Relaxed surfaces of LaBO3 (C2/c)

Miller indices refer to the conventional cell with roughly a = 11.9 Å, b = 6.9 Å, c = 10.0 Å, beta = 113.0°. A slab's termination, or an adsorbate's site, needn't be the most stable one. Unless it was free, the lattice is the bulk crystal's, which may come from another functional.

A (010) slab (18 B, 18 La and 54 O atoms), relaxed in r2SCAN+rVV10:
90
Lattice="9.9457 0 0 4.6825 10.9549 0 0 0 25.5111" pbc="T T F"
O 10.988 4.999 8.23
O 8.613 5.956 8.23
B 8.019 1.33 8.344
B 11.582 9.625 8.344
O 7.459 0 8.359
O 9.357 1.385 8.442
O 7.108 2.33 8.37
O 12.493 8.625 8.37
O 10.244 9.57 8.442
O 2.973 1.139 8.874
B 9.801 5.477 8.885
O 6.682 9.815 8.874
La 1.252 2.737 9.293
La 7.027 4.548 9.329
La 12.574 6.407 9.329
La 8.403 8.218 9.293
La 5.217 0.959 9.388
La 4.438 9.996 9.388
B 2.486 0 9.694
O 9.339 4.328 9.799
O 10.262 6.627 9.799
O 4.828 5.477 10.158
O 2.876 4.128 10.444
O 6.779 6.827 10.444
O 1.348 0.505 10.53
O 5.144 3.128 10.454
O 4.512 7.827 10.454
O 8.307 10.45 10.53
B 4.27 4.226 10.816
B 5.386 6.729 10.816
B 9.266 4.204 11.273
B 10.335 6.751 11.273
O 6.326 0.51 11.518
O 13.275 10.445 11.518
O 7.847 4.098 11.626
O 11.754 6.857 11.626
O 10.148 3.114 11.651
O 9.453 7.841 11.651
O 9.801 5.477 11.902
B 7.459 0 12.283
O 4.335 4.374 12.325
O 5.32 6.581 12.325
La 0.414 0.949 12.669
La 9.242 10.006 12.669
La 6.143 2.739 12.756
La 11.873 4.528 12.842
La 7.728 6.427 12.842
La 3.512 8.216 12.756
O 7.952 1.103 13.186
B 4.828 5.477 13.228
O 11.649 9.852 13.186
O 2.486 0 13.609
O 4.44 1.379 13.886
O 2.139 2.363 13.86
O 7.517 8.592 13.86
O 5.215 9.576 13.886
O 5.961 4.967 13.993
O 3.694 5.988 13.993
B 3.021 1.274 14.238
B 6.634 9.681 14.238
B 8.017 1.252 14.695
B 11.584 9.703 14.695
O 10.939 4.973 14.981
O 8.662 5.982 14.981
O 9.411 1.349 15.068
O 7.143 2.349 15.057
O 12.458 8.606 15.057
O 10.19 9.605 15.068
O 7.459 0 15.353
O 2.948 1.149 15.712
O 6.708 9.805 15.712
B 9.801 5.477 15.817
La 7.07 4.518 16.123
La 12.531 6.436 16.123
La 5.26 0.929 16.182
La 11.035 2.74 16.218
La 8.567 8.215 16.218
La 4.396 10.025 16.182
B 2.486 0 16.626
O 9.314 4.338 16.637
O 10.287 6.617 16.637
O 5.179 3.147 17.141
O 2.93 4.093 17.069
O 6.726 6.862 17.069
O 4.476 7.807 17.141
B 4.268 4.148 17.167
O 4.828 5.477 17.152
B 5.387 6.807 17.167
O 1.299 0.478 17.281
O 8.356 10.476 17.281

A (31-1) slab (18 B, 18 La and 54 O atoms), relaxed in r2SCAN+rVV10:
90
Lattice="9.9843 0 0 -4.7842 10.9225 0 0 0 25.52" pbc="T T F"
O 0.529 1.274 8.244
O 2.855 2.327 8.205
B -0.14 5.93 8.342
O -2.659 8.624 8.331
B -1.314 8.583 8.317
O -1.014 4.919 8.407
O 1.208 5.956 8.391
O -0.759 7.249 8.405
O -0.399 9.572 8.397
B 1.699 1.837 8.881
O 6.385 2.485 8.891
O 5.376 4.746 8.887
La 4.627 0.987 9.267
La 8.725 2.665 9.295
La 3.052 4.505 9.268
La -4.293 10.095 9.328
La 7.023 6.266 9.399
La 1.371 8.185 9.473
B 5.872 3.601 9.712
O 2.233 0.696 9.807
O 1.197 2.96 9.777
O 3.526 9.115 10.167
O 3.175 6.76 10.431
O 1.571 10.475 10.44
O 8.633 0.539 10.459
O 4.711 3.108 10.531
O 5.45 7.732 10.464
O 7.009 4.114 10.554
B 4.057 7.84 10.817
B 2.968 10.386 10.822
B 1.138 3.083 11.24
B 2.26 0.556 11.279
O -1.825 6.803 11.531
O 0.455 7.779 11.531
O -0.267 3.184 11.624
O 2.025 4.178 11.628
O -3.416 10.367 11.63
O 3.657 0.45 11.674
O 1.686 1.815 11.888
B -0.687 7.286 12.305
O 3.971 7.988 12.324
O 3.019 10.219 12.33
La -1.972 4.506 12.675
La -0.403 0.966 12.845
La 3.805 2.736 12.76
La 2.246 6.26 12.754
La -3.58 8.198 12.76
La 0.58 10.135 12.767
O -0.194 6.176 13.19
O -1.145 8.407 13.196
B 3.513 9.109 13.215
O 5.924 3.658 13.632
O 3.953 5.022 13.846
O 5.584 1.294 13.892
O 7.876 2.289 13.896
O 6.241 6.028 13.89
O 2.37 8.616 13.989
O 4.65 9.592 13.989
B 5.349 4.916 14.241
B 6.472 2.389 14.28
B -0.143 6.01 14.698
B -1.231 8.555 14.703
O 0.6 1.358 14.966
O 2.898 2.365 14.989
O -1.024 4.934 15.061
O 1.254 5.921 15.08
O -2.624 8.663 15.056
O -0.349 9.636 15.089
O -0.7 7.28 15.353
O 6.413 2.513 15.743
O 5.376 4.777 15.713
B 1.737 1.872 15.808
La 1.454 8.211 16.047
La -4.197 10.129 16.121
La -1.116 2.808 16.225
La 7.118 6.3 16.192
La 4.557 0.968 16.252
La 2.982 4.486 16.253
O 2.233 0.727 16.633
O 1.225 2.988 16.629
B 5.911 3.635 16.639
O 8.623 0.553 17.113
O 3.224 6.823 17.123
O 3.584 9.146 17.115
O 1.617 10.439 17.129
B 4.139 7.812 17.203
O 5.484 7.771 17.189
B 2.965 10.465 17.178
O 4.754 3.145 17.315
O 7.08 4.199 17.276

A (010) slab (30 B, 30 La and 90 O atoms), relaxed in r2SCAN+rVV10 with the first 58 atoms held:
150
Lattice="9.9457 0 0 4.6825 10.9549 0 0 0 32.3977" pbc="T T F"
La 11.876 4.535 12.809
La 7.725 6.42 12.809
O 7.958 1.118 13.2
B 4.828 5.477 13.196
O 11.643 9.837 13.2
O 2.486 0 13.631
O 4.447 1.367 13.869
O 2.171 2.363 13.877
O 7.485 8.591 13.877
O 5.208 9.587 13.869
O 5.96 4.974 13.956
O 3.696 5.981 13.956
B 3.054 1.265 14.248
B 6.601 9.689 14.248
B 8.027 1.265 14.707
B 11.574 9.689 14.707
O 10.933 4.974 14.999
O 8.668 5.981 14.999
O 9.42 1.367 15.085
O 7.144 2.363 15.078
O 12.457 8.591 15.078
O 10.181 9.587 15.085
O 7.459 0 15.323
O 2.985 1.118 15.755
B 9.801 5.477 15.758
O 6.67 9.837 15.755
La 6.903 4.535 16.146
La 2.752 6.42 16.146
La 1.171 2.739 16.199
La 8.485 8.216 16.199
La 5.384 0.943 16.252
La 14.218 10.012 16.252
B 2.486 0 16.64
O 9.302 4.36 16.643
O 10.299 6.595 16.643
O 4.828 5.477 17.075
O 5.143 3.114 17.32
O 2.867 4.11 17.313
O 6.789 6.845 17.313
O 4.512 7.841 17.32
O 1.354 0.503 17.399
O 8.301 10.451 17.399
B 4.26 4.212 17.691
B 5.396 6.743 17.691
B 9.233 4.212 18.15
B 10.368 6.743 18.15
O 6.327 0.503 18.442
O 13.274 10.451 18.442
O 10.116 3.114 18.521
O 7.84 4.11 18.528
O 11.762 6.845 18.528
O 9.485 7.841 18.521
O 9.801 5.477 18.766
B 7.459 0 19.201
O 4.329 4.36 19.198
O 5.327 6.595 19.198
La 0.411 0.943 19.589
La 9.245 10.012 19.589
O 10.987 5 8.225
O 8.614 5.955 8.225
B 8.018 1.329 8.346
B 11.583 9.626 8.346
O 7.459 0 8.386
O 9.357 1.384 8.437
O 7.107 2.328 8.363
O 12.495 8.627 8.363
O 10.244 9.571 8.437
O 2.976 1.138 8.884
B 9.801 5.477 8.88
O 6.68 9.817 8.884
La 1.252 2.731 9.29
La 7.028 4.544 9.316
La 12.573 6.411 9.316
La 8.404 8.224 9.29
La 5.218 0.954 9.399
La 4.437 10.001 9.399
B 2.486 0 9.706
O 9.341 4.326 9.795
O 10.261 6.629 9.795
O 4.828 5.477 10.137
O 5.146 3.128 10.438
O 2.875 4.128 10.43
O 6.78 6.827 10.43
O 4.509 7.827 10.438
O 1.348 0.508 10.54
O 8.307 10.447 10.54
B 4.272 4.224 10.798
B 5.383 6.73 10.798
B 9.265 4.2 11.268
B 10.336 6.755 11.268
O 6.326 0.507 11.537
O 13.275 10.447 11.537
O 7.846 4.1 11.62
O 11.755 6.855 11.62
O 10.151 3.116 11.651
O 9.45 7.839 11.651
O 9.801 5.477 11.899
B 7.459 0 12.303
O 4.335 4.372 12.301
O 5.32 6.583 12.301
La 0.418 0.946 12.694
La 9.237 10.009 12.694
La 6.136 2.729 12.759
La 3.519 8.226 12.759
La 6.151 2.749 19.639
La 13.45 8.206 19.639
La 11.869 4.532 19.703
La 7.732 6.423 19.703
O 7.952 1.105 20.097
B 4.828 5.477 20.094
O 11.649 9.85 20.097
O 2.486 0 20.499
O 2.136 2.362 20.746
O 7.52 8.593 20.746
O 4.441 1.377 20.777
O 5.215 9.577 20.777
O 5.961 4.97 20.86
O 3.695 5.985 20.86
B 3.022 1.277 21.129
B 6.633 9.678 21.129
B 8.015 1.253 21.6
B 11.587 9.702 21.6
O 10.939 4.969 21.858
O 8.662 5.985 21.858
O 9.412 1.349 21.968
O 7.141 2.35 21.96
O 12.46 8.605 21.96
O 10.189 9.606 21.968
O 7.459 0 22.261
O 2.946 1.151 22.602
O 6.709 9.804 22.602
B 9.801 5.477 22.692
La 7.069 4.524 22.998
La 12.532 6.431 22.998
La 5.259 0.934 23.082
La 11.035 2.746 23.108
La 8.566 8.209 23.108
La 4.397 10.021 23.082
B 2.486 0 23.518
O 9.311 4.34 23.514
O 10.29 6.615 23.514
O 5.18 3.15 24.035
O 2.93 4.093 23.96
O 4.828 5.477 24.012
O 6.726 6.862 23.96
O 4.475 7.805 24.035
B 4.269 4.148 24.052
B 5.387 6.806 24.052
O 1.3 0.478 24.172
O 8.356 10.477 24.172

A (31-1) slab (30 B, 30 La and 90 O atoms), relaxed in r2SCAN+rVV10 with the first 56 atoms held:
150
Lattice="9.9843 0 0 -4.7842 10.9225 0 0 0 32.4003" pbc="T T F"
La -0.408 0.939 12.817
O -0.19 6.163 13.198
O -1.155 8.416 13.198
B 3.489 9.101 13.216
O 5.923 3.66 13.642
O 5.585 1.299 13.872
O 7.862 2.277 13.889
O 3.971 5.032 13.872
O 6.249 6.025 13.879
O 2.353 8.611 13.968
O 4.636 9.593 13.968
B 6.461 2.392 14.26
B 5.375 4.934 14.253
B -0.14 6.011 14.707
B -1.227 8.554 14.7
O 0.598 1.352 14.992
O 2.881 2.334 14.992
O -1.015 4.92 15.081
O 1.263 5.914 15.088
O -2.627 8.668 15.071
O -0.35 9.646 15.088
O -0.689 7.285 15.318
B 1.745 1.845 15.744
O 6.389 2.53 15.762
O 5.424 4.782 15.763
La -4.342 10.006 16.143
La 4.638 0.866 16.204
La -1.17 2.748 16.2
La 3.005 4.629 16.196
La 1.43 8.209 16.2
La -2.783 6.412 16.258
O 2.22 0.713 16.638
O 1.254 2.966 16.638
B 5.898 3.651 16.656
O 3.548 9.133 17.082
O 8.659 0.575 17.32
O 3.21 6.772 17.312
O 5.487 7.75 17.329
O 1.596 10.504 17.312
O 4.763 3.161 17.408
O 7.046 4.143 17.408
B 4.086 7.864 17.7
B 3 10.407 17.693
B 2.269 0.561 18.147
B 1.182 3.104 18.14
O -1.777 6.825 18.432
O 0.506 7.807 18.432
O 3.672 0.464 18.528
O -0.218 3.218 18.511
O 2.059 4.196 18.528
O -3.39 10.393 18.521
O 1.721 1.835 18.759
B -0.63 7.317 19.184
O 4.014 8.002 19.202
O 3.049 10.255 19.203
La -1.933 4.556 19.583
O 2.857 2.33 8.213
O 0.533 1.279 8.251
B -0.14 5.928 8.337
O -2.659 8.619 8.325
B -1.314 8.581 8.312
O -1.014 4.917 8.405
O 1.209 5.953 8.385
O -0.758 7.246 8.401
O -0.401 9.57 8.394
B 1.701 1.84 8.889
O 6.386 2.485 8.9
O 5.377 4.744 8.895
La 4.629 0.984 9.271
La 8.727 2.669 9.3
La 3.052 4.508 9.276
La -4.287 10.092 9.323
La 7.025 6.263 9.404
La 1.369 8.18 9.469
B 5.875 3.601 9.72
O 2.235 0.696 9.813
O 1.201 2.962 9.789
O 3.527 9.113 10.153
O 3.172 6.759 10.424
O 1.571 10.468 10.424
O 8.635 0.536 10.451
O 4.714 3.109 10.541
O 5.451 7.73 10.455
O 7.013 4.115 10.561
B 4.058 7.838 10.81
B 2.967 10.381 10.81
B 2.264 0.553 11.286
B 1.138 3.085 11.253
O -1.825 6.798 11.541
O 0.451 7.774 11.534
O -0.268 3.175 11.634
O 2.025 4.179 11.647
O -3.418 10.365 11.631
O 3.659 0.449 11.68
O 1.687 1.811 11.899
B -0.69 7.281 12.314
O 3.973 7.987 12.31
O 3.015 10.219 12.311
La -1.967 4.513 12.69
La 3.806 2.739 12.752
La 2.244 6.291 12.766
La -3.586 8.186 12.765
La 0.594 10.107 12.765
La 3.837 2.756 19.649
La 2.266 6.311 19.636
La -3.539 8.232 19.636
La 0.615 10.127 19.634
La -0.373 0.982 19.71
O -0.156 6.199 20.089
O -1.113 8.431 20.09
B 3.549 9.137 20.086
O 5.956 3.684 20.501
O 3.984 5.046 20.72
O 5.619 1.316 20.754
O 7.911 2.32 20.767
O 6.277 6.053 20.769
O 2.408 8.644 20.866
O 4.684 9.62 20.86
B 6.505 2.411 21.147
B 5.379 4.942 21.115
B -0.107 6.037 21.591
B -1.198 8.58 21.591
O 0.63 1.38 21.839
O 2.929 2.387 21.86
O -0.991 4.959 21.949
O -2.592 8.688 21.945
O 1.289 5.95 21.976
O -0.312 9.659 21.976
O -0.668 7.305 22.247
O 6.443 2.534 22.611
O 5.409 4.799 22.587
B 1.768 1.894 22.681
La 1.49 8.238 22.932
La -4.165 10.154 22.996
La 4.592 0.987 23.124
La -1.084 2.827 23.1
La 3.015 4.511 23.129
La 7.147 6.325 23.077
O 2.267 0.751 23.505
O 1.258 3.011 23.501
B 5.942 3.655 23.511
O 8.657 0.579 23.995
O 3.26 6.847 24.006
O 3.618 9.172 23.999
O 1.651 10.465 24.016
O 7.111 4.217 24.15
B 4.174 7.837 24.088
O 5.519 7.799 24.075
B 2.999 10.49 24.063
O 4.786 3.165 24.187
